Relaxed structures: amorphous SiO2/HfO2 with an oxide layer of 50% Be and 50% Yb

Each slab has the added oxide between SiO2 below and HfO2 above. Learned potentials melted, quenched and relaxed it. DFT then relaxed only its middle, for up to 12 steps.

A slab (Be4Hf24O106Si24Yb4), relaxed in r2SCAN:
162
Lattice="10.5 0 0 0 10.5 0 0 0 28" pbc="T T F"
O 6.974 1.133 5.027
O 4.211 0.313 5.207
O 9.504 0.503 5.217
O 8.792 3.213 5.217
O 1.548 0.157 5.251
Si 8.408 1.641 5.615
O 10.424 8.464 5.744
Si 5.689 0.572 5.877
Si 2.854 0.858 5.923
O 9.564 5.928 5.865
Si 0.152 10.073 5.91
O 3.076 2.492 5.998
O 7.142 5.053 6.143
Si 8.686 4.574 6.162
O 6.045 9.573 6.372
Si 9.586 7.378 6.642
O 8.088 7.968 6.741
O 4.683 4.481 6.76
O 5.433 1.809 6.914
Si 4.251 2.934 7.06
Si 5.97 5.375 7.207
O 8.391 1.663 7.25
O 5.741 6.997 7.286
Si 6.633 8.383 7.284
O 2.651 0.529 7.533
O 0.215 10.229 7.546
O 0.504 2.255 7.588
O 9.149 4.119 7.656
Si 9.465 2.589 8.052
Si 1.196 0.878 8.167
O 10.138 7.206 8.175
O 3.826 2.789 8.599
O 6.43 4.784 8.643
O 6.766 9.087 8.727
O 8.881 2.358 9.527
O 1.645 0.71 9.703
Si 10.398 6.884 9.725
O 6.58 1.1 9.759
Si 6.104 10.033 9.9
Si 3.497 3.437 10.054
O 1.426 7.369 10.093
O 4.52 10.005 10.087
Si 6.115 4.83 10.224
O 10.285 5.32 10.25
O 2.002 3.975 10.3
Be 2.917 10.408 10.32
Si 7.575 2.159 10.423
O 4.508 4.681 10.373
O 9.304 7.926 10.352
O 6.824 3.505 10.845
O 6.704 6.123 10.982
O 3.852 2.267 11.141
Si 0.596 4.14 11.129
O 0.008 2.596 11.199
O 7.221 9.69 11.229
Si 1.855 8.019 11.508
Si 8.71 8.854 11.506
O 2.29 9.57 11.529
O 9.745 10.174 11.696
O 8.184 1.576 11.898
Si 9.873 1.336 12.015
O 3.038 7.179 12.321
Be 7.099 0.384 12.515
Si 6.82 6.792 12.482
Si 4.51 2.163 12.6
O 8.164 7.742 12.598
O 0.627 7.894 12.553
O 5.588 7.856 12.579
O 5.721 1.078 12.676
O 0.64 4.587 12.668
O 4.809 3.601 13.319
Si 4.163 7.82 13.34
O 0.077 1.45 13.444
O 6.698 5.664 13.616
O 3.509 1.508 13.713
Yb 1.189 9.774 13.7
O 3.87 9.342 13.848
Yb 1.135 6.274 14.031
O 7.204 10.222 14.046
Be 5.572 4.758 14.112
O 9.768 9.477 14.39
Hf 5.215 0.076 14.616
O 4.288 6.849 14.596
Yb 0.279 3.314 14.778
O 2.103 4.422 14.85
O 1.682 8.133 14.939
Hf 3.544 3.123 15.135
Si 8.521 10.114 15.1
O 10.001 5.473 15.167
O 8.693 1.152 15.622
O 1.779 1.836 15.612
O 5.173 1.787 15.612
O 4.966 4.647 15.574
Yb 8.93 6.8 16.409
Be 1.703 8.17 16.45
O 8.216 9.141 16.384
Hf 4.845 6.493 16.475
O 5.44 9.91 16.548
O 6.666 7.154 16.862
O 10.293 3.053 17.009
O 3.264 7.607 17.081
O 0.203 7.704 17.075
O 3.457 2.91 17.188
O 6.988 2.964 17.217
O 1.75 9.772 17.219
Hf 1.753 1.356 17.49
Hf 8.69 1.714 17.516
Hf 5.369 1.485 17.558
Hf 6.899 8.969 18.012
O 10.288 0.579 18.113
O 8.693 5.342 18.086
O 7.116 0.52 18.176
O 3.622 0.597 18.232
O 5.03 5.29 18.228
O 1.672 5.222 18.352
Hf 0.009 9.082 18.483
Hf 3.384 9.082 18.482
Hf 6.909 4.317 18.608
Hf 10.435 4.296 18.582
Hf 3.324 4.214 18.672
O 8.64 8.326 18.928
O 5.209 8.349 18.993
O 1.629 2.758 19.083
O 5.245 2.879 19.125
O 8.695 3.004 19.146
O 1.695 8.267 19.212
O 3.422 4.122 20.719
O 6.933 4.12 20.722
O 10.429 4.122 20.722
O 3.425 9.37 20.714
O 6.933 9.37 20.716
O 10.428 9.371 20.715
O 3.424 1.593 20.914
O 6.93 1.593 20.911
O 10.426 1.594 20.916
O 3.428 6.842 20.915
O 6.926 6.841 20.91
O 10.425 6.841 20.915
Hf 1.675 2.709 21.205
Hf 5.176 2.707 21.198
Hf 8.678 2.711 21.203
Hf 1.675 7.956 21.196
Hf 5.178 7.957 21.199
Hf 8.677 7.958 21.197
Hf 3.425 0.118 22.301
Hf 6.928 0.122 22.301
Hf 10.426 0.118 22.302
Hf 3.425 5.371 22.306
Hf 6.926 5.373 22.305
Hf 10.425 5.371 22.308
O 1.675 1.264 22.732
O 5.177 1.266 22.724
O 8.676 1.268 22.73
O 1.678 4.075 22.682
O 5.173 4.076 22.67
O 8.681 4.076 22.68
O 1.675 6.518 22.729
O 5.178 6.518 22.732
O 8.672 6.52 22.729
O 1.679 9.322 22.671
O 5.177 9.325 22.669
O 8.679 9.325 22.672

A slab (Be4Hf24O106Si24Yb4), relaxed in r2SCAN:
162
Lattice="10.5 0 0 0 10.5 0 0 0 28" pbc="T T F"
O 3.003 5.303 5.039
O 2.218 7.992 5.073
O 0.328 6.162 5.272
O 0.389 10.054 5.309
O 3.007 0.001 5.602
O 3.948 2.685 5.593
Si 1.937 6.441 5.577
O 8.006 0.011 5.73
O 5.602 4.932 5.819
O 9.13 8.247 5.798
Si 1.809 9.397 5.835
Si 4.059 4.326 5.885
O 8.254 5.712 6.037
Si 9.46 9.825 6.093
Si 9.542 6.713 6.15
Si 3.913 1.186 6.312
O 5.473 0.71 6.468
Si 6.841 5.403 6.817
Si 6.946 0.243 6.974
O 2.064 6.485 7.203
O 3.537 4.511 7.366
O 1.465 8.93 7.397
O 6.519 6.773 7.64
O 9.767 10.467 7.583
O 10.076 6.903 7.677
O 3.166 1.264 7.757
O 6.835 9.361 7.844
O 7.665 1.368 7.925
O 7.048 4.171 7.872
Si 1.074 7.456 8.038
Si 9.141 1.09 8.599
Si 6.793 7.977 8.699
O 5.396 2.235 8.796
O 10.055 2.446 8.835
Si 3.646 4.526 8.998
Si 3.855 1.779 9.141
Si 6.276 3.55 9.091
O 3.037 3.118 9.546
O 5.436 7.91 9.545
O 5.183 4.633 9.573
O 2.891 5.702 9.712
O 1.266 7.561 9.659
O 8.115 8.216 9.674
O 8.966 0.322 10.004
O 7.604 3.432 10.102
Si 9.344 3.224 10.152
O 4.013 0.78 10.411
O 10.195 4.525 10.472
Si 2.206 6.736 10.707
Si 8.117 9.563 10.656
O 6.637 9.989 11.001
Yb 5.127 8.614 11.408
O 6.192 1.927 11.569
O 9.001 2.58 11.635
O 3.212 7.496 11.713
Si 4.737 1.226 11.843
Si 7.321 2.995 11.948
Si 10.386 5.276 11.93
O 1.405 5.869 11.868
O 9.373 6.467 11.997
O 8.903 9.21 12.065
O 6.758 4.528 12.326
O 6.45 7.306 12.329
O 3.979 2.521 12.42
Be 9.171 7.774 12.629
O 4.495 10.422 12.81
O 10.246 4.214 13.206
Si 6.611 5.982 13.15
O 7.734 2.628 13.532
Be 8.658 9.557 13.626
Yb 3.068 6.305 13.704
Si 9.37 2.844 13.775
Si 3.562 2.902 13.942
O 2.841 4.294 13.869
O 10.245 1.539 13.979
O 5.335 5.775 14.217
O 7.827 5.904 14.246
O 9.246 8.16 14.151
O 2.773 1.557 14.407
O 1.639 9.749 14.534
O 7.754 10.357 14.489
Hf 3.58 10.119 14.719
O 1.274 6.324 14.794
O 4.924 2.967 14.92
O 3.919 8.024 14.94
Yb 6.894 4.022 15.067
Be 8.363 7.147 15.155
O 9.053 3.589 15.256
Hf 0.962 1.148 15.538
Hf 0.207 4.763 15.53
Yb 0.522 8.215 15.487
O 6.981 8.079 15.607
Si 6.842 9.736 15.635
O 5.345 10.312 15.601
O 1.214 3.152 15.803
Hf 5.184 6.931 16.173
O 10.194 10.048 16.234
O 9.531 6.634 16.276
Be 4.966 2.752 16.423
O 2.769 0.442 16.654
O 6.615 5.44 16.676
O 3.676 5.77 16.779
O 6.437 2.8 17.019
O 7.203 10.159 17.228
O 10.469 1.52 17.501
O 3.947 2.942 17.496
O 10.403 4.643 17.55
O 0.826 8.202 17.698
O 5.677 7.806 17.936
Hf 10.347 9.947 18.168
Hf 3.213 4.69 18.342
Hf 10.254 6.613 18.285
Hf 3.133 1.305 18.386
Hf 7.006 1.412 18.398
Hf 6.973 4.606 18.391
O 8.932 8.276 18.547
Hf 10.42 3.003 18.695
O 1.916 3.014 18.827
O 8.263 3.013 18.751
Hf 7.088 8.734 18.796
O 5.157 0.668 18.946
O 5.114 5.025 19.047
O 1.593 5.744 19.019
O 8.471 5.718 19.029
O 1.547 0.213 19.074
O 8.529 0.254 19.097
O 3.341 1.777 20.63
O 6.838 1.777 20.627
O 10.339 1.779 20.627
O 3.341 7.024 20.614
O 6.845 7.028 20.613
O 10.348 7.025 20.611
O 3.345 4.495 20.813
O 6.843 4.498 20.806
O 10.343 4.497 20.811
O 3.343 9.749 20.818
O 6.841 9.751 20.821
O 10.344 9.751 20.815
Hf 1.593 0.365 21.109
Hf 5.092 0.366 21.114
Hf 8.593 0.366 21.11
Hf 1.595 5.612 21.094
Hf 5.093 5.614 21.092
Hf 8.593 5.615 21.092
Hf 3.343 3.03 22.212
Hf 6.842 3.033 22.207
Hf 10.341 3.031 22.209
Hf 3.342 8.273 22.201
Hf 6.843 8.275 22.203
Hf 10.345 8.274 22.199
O 1.588 1.732 22.584
O 5.094 1.735 22.587
O 8.591 1.737 22.583
O 1.593 4.175 22.627
O 5.094 4.179 22.627
O 8.59 4.181 22.626
O 1.593 6.976 22.569
O 5.096 6.981 22.565
O 8.596 6.982 22.565
O 1.593 9.418 22.631
O 5.09 9.422 22.636
O 8.596 9.423 22.631

A slab (Be4Hf24O106Si24Yb4), relaxed in r2SCAN:
162
Lattice="10.5 0 0 0 10.5 0 0 0 28" pbc="T T F"
O 5.545 3.432 5.222
O 0.218 3.483 5.217
O 7.656 1.917 5.291
O 2.867 2.865 5.255
O 0.972 0.906 5.354
O 0.403 8.743 5.411
O 8.999 10.304 5.41
O 10.279 6.094 5.528
O 8.203 4.44 5.627
Si 1.363 2.436 5.744
Si 7.058 3.302 5.839
O 2.228 7.192 5.94
Si 0.024 10.211 5.932
Si 9.795 4.607 5.978
Si 4.264 2.882 6.102
Si 7.805 0.562 6.156
Si 0.621 7.326 6.151
O 6.435 10.212 6.151
O 4.045 9.175 6.401
O 4.459 1.349 6.63
Si 3.308 7.849 6.949
Si 5.028 10.358 6.934
O 4.31 6.599 7.239
O 1.403 2.57 7.366
O 6.815 3.069 7.41
O 4.238 3.925 7.359
O 10.083 4.404 7.589
O 0.079 10.281 7.569
O 8.265 0.832 7.701
O 0.199 7.421 7.735
O 2.075 5.135 7.771
Si 3.682 5.298 7.993
Si 1.043 3.939 8.165
O 2.537 8.238 8.338
O 5.268 10.115 8.513
Si 9.358 0.05 8.622
Si 6.889 3.186 8.999
Si 1.148 7.799 9.041
O 8.802 9.137 9.176
O 8.463 3.117 9.296
O 6.484 4.676 9.521
O 3.809 5.442 9.623
O 6.003 1.965 9.659
O 0.675 3.447 9.673
O 9.817 1.048 9.816
Si 5.659 0.375 9.907
O 6.995 7.364 9.86
Si 9.8 2.666 10.039
O 1.495 6.55 10.04
O 0.728 8.972 10.088
Si 7.767 8.716 10.366
Si 7.041 5.855 10.508
O 7.03 10.199 10.488
Si 2.984 6.356 10.716
O 3.751 7.779 10.842
O 4.517 10.425 10.944
O 8.586 5.543 10.992
O 9.414 2.883 11.593
Si 0.875 9.329 11.69
Be 8.765 4.262 11.844
Si 3.916 9.131 11.764
O 6.201 5.856 11.895
O 8.291 8.521 11.868
O 2.413 9.634 12.098
O 2.762 5.69 12.187
O 10.427 10.482 12.189
Yb 8.572 0.859 12.261
O 0.507 7.964 12.566
O 6.597 1.435 12.694
O 4.801 8.721 13.029
Yb 8.63 6.823 13.114
O 8.142 4.526 13.196
O 4.753 3.557 13.447
Hf 6.032 4.999 13.676
Si 2.888 5.727 13.817
O 9.051 1.923 14.079
Hf 5.506 1.884 14.161
O 4.431 6.255 14.157
Be 5.023 7.776 14.192
Si 0.712 8.001 14.203
Be 8.298 3.444 14.287
O 2.014 6.987 14.496
O 2.349 4.44 14.594
O 7.067 6.567 14.614
O 4.185 0.395 14.716
O 9.855 7.322 14.709
O 6.84 3.406 15.025
O 1.117 9.319 15.003
Be 5.377 9.948 15.122
O 6.605 0.461 15.34
Si 9.915 2.326 15.383
O 0.986 2.12 15.535
O 9.325 3.852 15.502
O 5.605 8.464 15.48
Yb 2.347 0.317 15.882
Hf 2.215 3.853 16.549
Hf 7.068 7.319 16.56
O 9.09 1.742 16.724
O 3.556 2.241 16.676
O 3.45 5.514 16.832
Yb 2.099 7.207 16.831
Hf 7.7 3.969 16.924
O 8.552 5.892 16.907
O 3.15 9.095 16.873
O 8.174 9.068 16.954
Hf 7.377 0.51 17.14
O 0.893 5.339 17.081
O 6.19 5.245 17.168
O 6.531 2.418 17.684
O 0.513 0.092 17.919
O 5.681 0.046 17.988
O 1.207 2.991 18.101
O 0.485 7.626 18.099
O 5.727 7.571 18.058
Hf 4.597 1.971 18.341
Hf 9.915 5.82 18.324
Hf 4.652 5.711 18.367
Hf 4.358 9.091 18.402
Hf 9.701 9.087 18.395
Hf 10.263 1.856 18.484
O 8.903 3.856 18.661
O 3.411 0.404 18.942
O 8.587 0.37 18.912
O 3.879 3.84 18.866
O 3.321 7.276 18.872
O 8.638 7.368 18.979
O 4.631 2.093 20.516
O 9.882 2.094 20.518
O 4.634 5.595 20.519
O 9.884 5.594 20.519
O 4.633 9.093 20.519
O 9.883 9.093 20.518
O 2.104 2.091 20.713
O 7.355 2.091 20.712
O 2.104 5.59 20.713
O 7.356 5.59 20.714
O 2.105 9.089 20.714
O 7.355 9.09 20.714
Hf 3.218 0.34 21.001
Hf 8.469 0.341 21.001
Hf 3.218 3.84 21.002
Hf 8.47 3.84 21.002
Hf 3.22 7.34 21.003
Hf 8.469 7.341 21.002
Hf 0.633 2.089 22.102
Hf 5.882 2.089 22.102
Hf 0.633 5.589 22.104
Hf 5.883 5.589 22.103
Hf 0.633 9.087 22.103
Hf 5.883 9.088 22.102
O 1.778 0.339 22.524
O 4.586 0.344 22.475
O 7.028 0.338 22.524
O 9.837 0.342 22.475
O 1.779 3.839 22.527
O 4.587 3.843 22.474
O 7.029 3.839 22.526
O 9.837 3.843 22.476
O 1.778 7.337 22.526
O 4.586 7.343 22.477
O 7.027 7.338 22.526
O 9.836 7.344 22.478

A slab (Be4Hf24O106Si24Yb4), relaxed in r2SCAN:
162
Lattice="10.5 0 0 0 10.5 0 0 0 28" pbc="T T F"
O 1.528 5.65 5.323
O 10.086 7.745 5.422
O 2.357 2.89 5.524
O 7.409 8.107 5.51
O 4.692 8.739 5.463
O 2.846 0.21 5.571
O 0.362 1.265 5.598
O 3.949 4.829 5.947
O 2.122 8.178 5.942
Si 0.961 7.053 6.004
O 8.904 10.155 5.991
Si 1.901 1.433 6.086
Si 2.369 4.428 6.077
Si 8.849 8.543 6.143
O 8.444 2.309 6.223
O 6.804 4.389 6.236
Si 3.306 9.261 6.17
Si 5.981 8.136 6.274
Si 9.491 1.085 6.443
Si 5.364 5.053 6.717
O 5.612 6.641 6.757
Si 8.04 3.655 7.046
O 9.398 4.539 7.298
O 1.598 4.3 7.533
O 0.579 6.617 7.521
O 6.166 9.104 7.581
O 1.927 1.31 7.718
O 8.875 8.168 7.717
O 3.611 9.394 7.769
O 9.86 1.13 8.03
Si 0.256 5.11 8.036
O 5.057 4.369 8.148
O 7.438 3.297 8.524
Si 4.966 9.235 8.66
Si 0.757 1.27 8.835
Si 6.287 4.188 9.218
O 4.663 7.684 9.235
Si 8.71 8.522 9.307
O 7.139 5.519 9.512
O 0.222 5.264 9.614
O 2.057 7.381 9.694
O 0.754 0.005 9.869
O 0.91 2.579 9.855
O 10 7.778 9.936
O 8.755 10.045 9.879
O 7.386 7.922 10.02
O 5.164 10.084 10.042
Si 0.659 6.721 10.203
Si 3.534 7.338 10.322
O 5.522 3.811 10.603
Si 7.307 6.492 10.803
Si 9.97 10.418 10.936
O 3.565 5.808 10.975
Si 0.831 2.312 11.482
Si 4.913 4.991 11.546
O 3.811 8.384 11.548
O 9.946 1.439 11.621
Si 4.92 9.602 11.619
O 5.947 6.22 11.684
O 2.1 1.36 11.809
O 8.527 6.268 11.775
O 0.821 6.418 11.761
O 10.007 9.361 12.116
O 6.268 9.147 12.419
O 4.276 0.256 12.56
O 1.019 3.488 12.666
O 4.231 4.367 12.843
Yb 9.754 7.493 12.881
Yb 2.235 5.427 12.984
Si 2.782 0.636 13.067
O 1.95 9.815 13.47
O 1.293 7.216 14.007
Si 6.569 8.84 14.003
O 6.887 2.556 14.21
O 8.038 8.095 14.22
O 2.778 1.683 14.331
O 5.357 7.816 14.518
Si 1.54 8.701 14.582
Yb 5.088 3.498 14.656
Hf 1.185 2.927 14.807
O 6.158 5.181 14.838
O 2.714 4.471 14.93
O 9.999 4.264 15.016
O 6.533 10.12 14.963
O 10.124 1.621 15.063
Hf 8.436 2.865 15.199
Be 5.483 6.394 15.183
O 0.139 9.135 15.332
Be 8.705 8.08 15.627
O 2.802 8.728 15.602
Be 4.26 8.121 15.677
O 4.376 6.615 16.412
O 8.922 6.798 16.521
Hf 10.005 0.11 16.651
O 8.203 1.354 16.672
O 1.283 3.594 16.722
O 8.385 9.243 16.678
O 1.381 0.893 16.835
O 4.946 1.202 16.79
O 4.971 9.018 16.809
O 4.964 4.03 16.938
O 8.068 4.025 16.881
O 1.314 6.18 16.888
Hf 3.029 4.948 16.99
Hf 10.051 5.043 16.983
Hf 6.563 10.283 16.984
Yb 3.249 10.356 17.041
Be 6.423 4.65 17.717
O 10.383 8.83 18.142
Hf 1.311 2.287 18.34
Hf 4.931 7.54 18.288
Hf 8.583 7.791 18.283
Hf 4.818 2.454 18.356
Hf 8.265 2.492 18.411
O 3.013 3.491 18.442
O 10.056 3.546 18.442
Hf 1.423 7.54 18.374
O 3.027 8.683 18.395
O 6.431 6.071 18.497
O 6.718 8.667 18.456
O 9.995 0.998 18.631
O 3.182 6.156 18.742
O 6.656 0.94 18.758
O 3.107 1.037 18.82
O 6.544 3.482 18.78
O 10.021 6.262 18.787
O 1.342 2.081 20.402
O 4.843 2.08 20.404
O 8.345 2.082 20.403
O 1.345 7.329 20.402
O 4.843 7.33 20.399
O 8.343 7.332 20.401
O 1.347 4.804 20.598
O 4.845 4.803 20.599
O 8.345 4.805 20.597
O 1.349 10.055 20.6
O 4.846 10.053 20.599
O 8.345 10.055 20.598
Hf 3.098 0.668 20.889
Hf 6.596 0.669 20.888
Hf 10.097 0.668 20.886
Hf 3.096 5.918 20.886
Hf 6.595 5.919 20.885
Hf 10.096 5.918 20.884
Hf 1.346 3.332 21.987
Hf 4.846 3.333 21.988
Hf 8.346 3.333 21.987
Hf 1.347 8.582 21.986
Hf 4.845 8.581 21.986
Hf 8.344 8.582 21.986
O 3.094 2.04 22.358
O 6.595 2.04 22.358
O 10.096 2.036 22.359
O 3.096 4.481 22.416
O 6.596 4.48 22.413
O 10.096 4.478 22.409
O 3.098 7.289 22.356
O 6.594 7.289 22.356
O 10.094 7.287 22.356
O 3.096 9.73 22.418
O 6.595 9.73 22.414
O 10.096 9.726 22.409

A slab (Be4Hf24O106Si24Yb4), relaxed in r2SCAN:
162
Lattice="10.5 0 0 0 10.5 0 0 0 28" pbc="T T F"
O 2.196 9.582 5.062
O 3.457 1.497 5.201
O 4.907 9.695 5.22
O 2.229 6.995 5.347
O 3.56 4.339 5.444
O 10.252 8.343 5.577
Si 3.481 10.419 5.632
Si 1.383 8.343 5.781
O 7.583 8.795 5.832
Si 3.714 2.834 6.131
Si 2.72 5.62 6.111
O 10.402 2.577 6.342
Si 6.082 9.27 6.297
O 9.355 0.16 6.417
O 1.267 4.969 6.431
Si 9.071 9.065 6.488
O 5.261 2.635 6.651
O 6.335 0.138 7.112
Si 0.986 3.529 7.106
Si 9.438 1.567 7.198
O 2.467 2.821 7.228
O 5.471 8.047 7.161
O 3.37 10.364 7.272
O 7.912 2.169 7.351
O 3.667 6.087 7.357
O 1.453 8.596 7.387
Si 6.341 1.71 7.467
O 9.073 8.654 8.077
Si 4.519 7.212 8.169
Si 2.511 9.425 8.29
O 0.241 3.894 8.479
O 10.253 1.353 8.592
O 9.43 6.233 8.817
O 3.45 8.221 8.881
O 5.939 1.867 9.007
O 5.374 6.503 9.312
Si 9.058 7.696 9.346
O 1.759 10.243 9.426
Si 9.932 4.836 9.527
Si 0.639 0.849 9.839
O 7.598 7.696 9.985
O 8.626 4.065 10.096
O 1.443 2.121 10.378
Si 6.327 6.89 10.549
O 10.074 8.162 10.51
Si 5.645 1.725 10.567
O 4.089 2.036 10.814
O 0.368 5.241 10.85
O 5.831 0.155 10.985
O 10.282 0.183 11.046
O 2.783 6.71 10.997
O 6.695 5.493 11.234
O 6.601 2.792 11.338
Si 2.659 2.465 11.381
Si 7.568 4.115 11.368
O 2.644 4.062 11.469
Si 1.904 5.481 11.458
O 5.693 7.999 11.567
Si 10.202 9.216 11.739
Si 5.691 9.539 12.149
O 2.338 1.64 12.74
O 8.396 4.227 12.721
O 0.943 8.722 12.708
Yb 2.926 7.788 12.798
O 9.049 9.083 12.877
O 1.636 5.88 13.048
O 4.293 9.439 12.999
O 6.656 10.036 13.346
Yb 10.004 5.356 13.428
O 4.4 3.883 13.772
Be 10.321 8.523 13.925
O 4.621 1.267 14.114
Be 5.28 2.743 14.055
Si 2.965 1.266 14.177
O 0.793 3.835 14.248
O 3.882 6.819 14.479
O 9.797 7.154 14.508
Yb 2.853 4.715 14.674
O 6.642 2.761 14.808
Hf 8.032 9.429 14.764
O 2.579 10.267 14.766
O 6.323 8.247 14.944
Hf 5.014 9.887 15.005
O 6.866 5.412 15.135
O 10.212 9.608 15.09
O 2.604 2.369 15.289
Si 7.558 3.984 15.328
O 9.18 4.338 15.263
Si 10.454 3.239 15.486
O 9.686 1.847 15.556
O 6.813 0.245 15.749
Be 1.212 9.927 15.653
Hf 5.479 6.627 15.797
O 3.907 5.529 16.605
O 4.441 0.531 16.733
Be 10.101 0.997 16.723
Yb 9.978 7.383 16.655
O 8.197 8.621 16.678
O 1.13 0.63 16.791
O 1.188 6.006 16.76
O 4.415 8.382 16.756
O 1.337 8.643 16.802
O 0.877 3.373 16.86
O 7.611 3.409 16.895
Hf 6.184 1.869 16.985
O 4.528 3.014 17.083
Hf 2.725 1.95 17.289
Hf 2.733 7.12 17.345
O 6.168 5.703 17.85
O 9.524 0.385 17.997
O 9.459 5.79 18.03
O 6.423 0.503 18.398
Hf 4.519 4.576 18.407
Hf 0.812 4.688 18.412
Hf 7.984 9.59 18.415
Hf 4.576 9.736 18.41
Hf 7.934 4.596 18.518
Hf 1.002 9.859 18.452
O 2.788 0.473 18.675
O 2.61 3.282 18.821
O 2.738 5.8 18.819
O 2.773 8.497 18.899
O 9.84 8.519 18.869
O 6.205 8.557 18.923
O 6.21 3.302 18.958
O 9.685 3.474 18.976
O 0.978 4.457 20.549
O 7.98 4.458 20.549
O 0.978 9.705 20.531
O 4.475 9.704 20.53
O 7.977 9.705 20.533
O 4.478 4.456 20.55
O 0.98 1.934 20.74
O 4.483 1.931 20.739
O 7.982 1.934 20.741
O 0.979 7.179 20.732
O 4.48 7.179 20.733
O 7.979 7.179 20.732
Hf 2.731 3.048 21.035
Hf 6.231 3.048 21.036
Hf 9.73 3.05 21.035
Hf 2.729 8.296 21.015
Hf 6.23 8.296 21.015
Hf 9.73 8.295 21.015
Hf 0.98 0.459 22.118
Hf 4.481 0.458 22.118
Hf 7.981 0.459 22.12
Hf 0.979 5.715 22.128
Hf 4.479 5.716 22.129
Hf 7.979 5.716 22.13
O 2.727 4.424 22.504
O 6.229 4.424 22.504
O 9.728 4.424 22.504
O 2.728 6.865 22.549
O 2.731 9.671 22.484
O 6.228 9.67 22.482
O 9.732 9.668 22.483
O 2.731 1.609 22.555
O 6.232 1.608 22.558
O 9.731 1.608 22.557
O 6.229 6.866 22.551
O 9.729 6.865 22.55

A slab (Be4Hf24O106Si24Yb4), relaxed in r2SCAN:
162
Lattice="10.5 0 0 0 10.5 0 0 0 29" pbc="T T F"
O 2.8 1.732 5.493
O 3.78 4.45 5.587
O 2.109 9.531 5.726
O 5.702 6.305 5.842
O 2.849 6.98 5.918
Si 4.111 5.93 6.237
Si 3.501 2.99 6.276
O 8.087 7.658 6.312
Si 2.239 0.499 6.424
O 0.204 7.961 6.624
Si 1.842 8.138 6.567
O 8.111 5.045 6.714
Si 7.133 6.383 6.714
O 4.866 2.257 6.766
O 9.102 10.183 6.829
O 0.777 1.049 6.851
O 8.94 2.442 7.139
Si 9.228 8.556 7.081
Si 9.775 1.052 7.438
O 2.535 3.349 7.54
O 3.264 0.193 7.705
Si 8.142 3.76 7.739
O 4.159 5.885 7.861
O 6.579 3.515 8.017
O 2.259 8.384 8.136
Si 5.511 2.351 8.24
O 6.653 6.576 8.256
O 4.837 8.443 8.27
Si 3.508 9.333 8.599
Si 5.133 6.892 8.704
O 8.918 8.432 8.672
O 6.283 1.079 8.886
O 9.939 0.973 9.058
Si 2.794 3.078 9.11
O 4.367 2.756 9.309
O 8.663 4.085 9.25
O 1.823 1.924 9.655
O 2.573 4.431 10.021
O 3.753 9.659 10.126
Si 0.645 0.909 10.156
Si 8.467 8.776 10.206
O 5.013 6.726 10.313
O 1.256 9.93 10.274
O 7.333 9.89 10.261
Si 6.717 0.864 10.407
O 7.588 2.168 10.802
Si 8.322 3.593 10.764
O 9.925 6.441 10.945
O 7.484 7.452 11.017
Be 2.609 9.912 10.998
O 7.501 4.932 11.266
O 9.524 9.068 11.309
O 5.516 0.75 11.485
Si 5.867 7.304 11.543
O 0.203 1.386 11.633
Si 2.563 4.692 11.624
Si 8.537 6.172 11.616
Yb 0.718 8.041 11.78
O 9.48 3.58 11.883
O 2.142 6.194 12.143
O 1.493 3.679 12.257
O 5.323 8.636 12.254
O 3.979 4.337 12.377
Si 0.224 2.728 12.541
O 2.425 9.531 12.462
Be 5.448 4.748 12.703
Si 5.652 10.198 12.706
O 5.785 6.332 12.847
O 8.567 6.315 13.214
O 7.106 10.197 13.301
O 2.589 1.543 13.41
O 6.08 3.555 13.429
Si 2.843 0.001 13.696
O 4.524 0.042 13.829
O 0.646 7.74 13.864
Be 5.253 7.524 13.991
O 0.074 2.511 14.135
Hf 1.977 6.322 14.248
Yb 3.867 2.975 14.307
O 3.791 7.221 14.368
O 0.135 5.149 14.63
Si 9.085 5.662 14.586
Si 6.85 3.377 14.865
O 2.512 4.471 14.938
O 8.153 4.375 15.003
O 2.395 9.776 15.091
O 7.19 1.848 15.194
O 5.728 8.527 15.153
O 9.16 9.885 15.273
Hf 7.358 10.336 15.276
Hf 0.919 3.399 15.682
O 9.011 6.789 15.737
O 5.558 3.847 15.785
Yb 0.045 8.544 15.835
O 2.558 2.168 16.038
Hf 3.869 8.575 15.97
O 2.029 7.186 16.218
Be 5.575 4.708 17.045
O 7.042 10.173 17.265
O 0.371 2.4 17.418
O 0.715 9.993 17.425
O 3.649 10.139 17.422
O 0.664 4.953 17.461
Hf 2.053 0.963 17.555
O 7.045 4.943 17.645
O 4.071 4.84 17.671
Yb 9.035 5.932 17.672
O 4.17 7.598 17.746
Hf 2.518 6.217 17.952
O 10.006 7.694 18.037
O 8.282 2.062 18.828
O 5.631 2.357 18.889
Hf 7.331 0.347 18.994
O 2.348 2.366 19.013
Hf 0.573 3.601 19.043
Hf 4.067 3.512 19.24
Hf 7.232 3.661 19.204
O 2.079 7.707 19.178
Hf 0.354 9.038 19.16
Hf 3.807 9.066 19.158
O 9.216 4.632 19.49
O 2.146 4.861 19.595
O 2.141 10.216 19.625
O 9.121 10.045 19.652
O 5.521 10.056 19.687
O 5.563 4.779 19.806
O 0.366 3.596 21.302
O 3.866 3.595 21.298
O 7.366 3.594 21.3
O 0.365 8.845 21.298
O 3.867 8.843 21.299
O 7.366 8.844 21.299
O 0.366 0.872 21.495
O 3.867 0.871 21.494
O 7.367 0.872 21.496
O 0.368 6.123 21.492
O 3.867 6.122 21.496
O 7.368 6.121 21.496
Hf 2.116 5.009 21.784
Hf 5.616 5.009 21.784
Hf 9.117 5.008 21.783
Hf 2.115 10.259 21.781
Hf 5.617 10.258 21.783
Hf 9.115 10.26 21.783
Hf 0.367 2.345 22.884
Hf 3.867 2.345 22.882
Hf 7.366 2.346 22.884
Hf 0.367 7.594 22.882
Hf 3.867 7.595 22.883
Hf 7.368 7.594 22.883
O 2.116 1.198 23.306
O 5.616 1.199 23.308
O 9.117 1.2 23.308
O 2.119 3.639 23.256
O 5.612 3.639 23.257
O 9.113 3.641 23.258
O 2.115 6.448 23.308
O 5.617 6.449 23.308
O 9.119 6.448 23.308
O 2.115 8.889 23.254
O 5.616 8.889 23.256
O 9.115 8.889 23.256
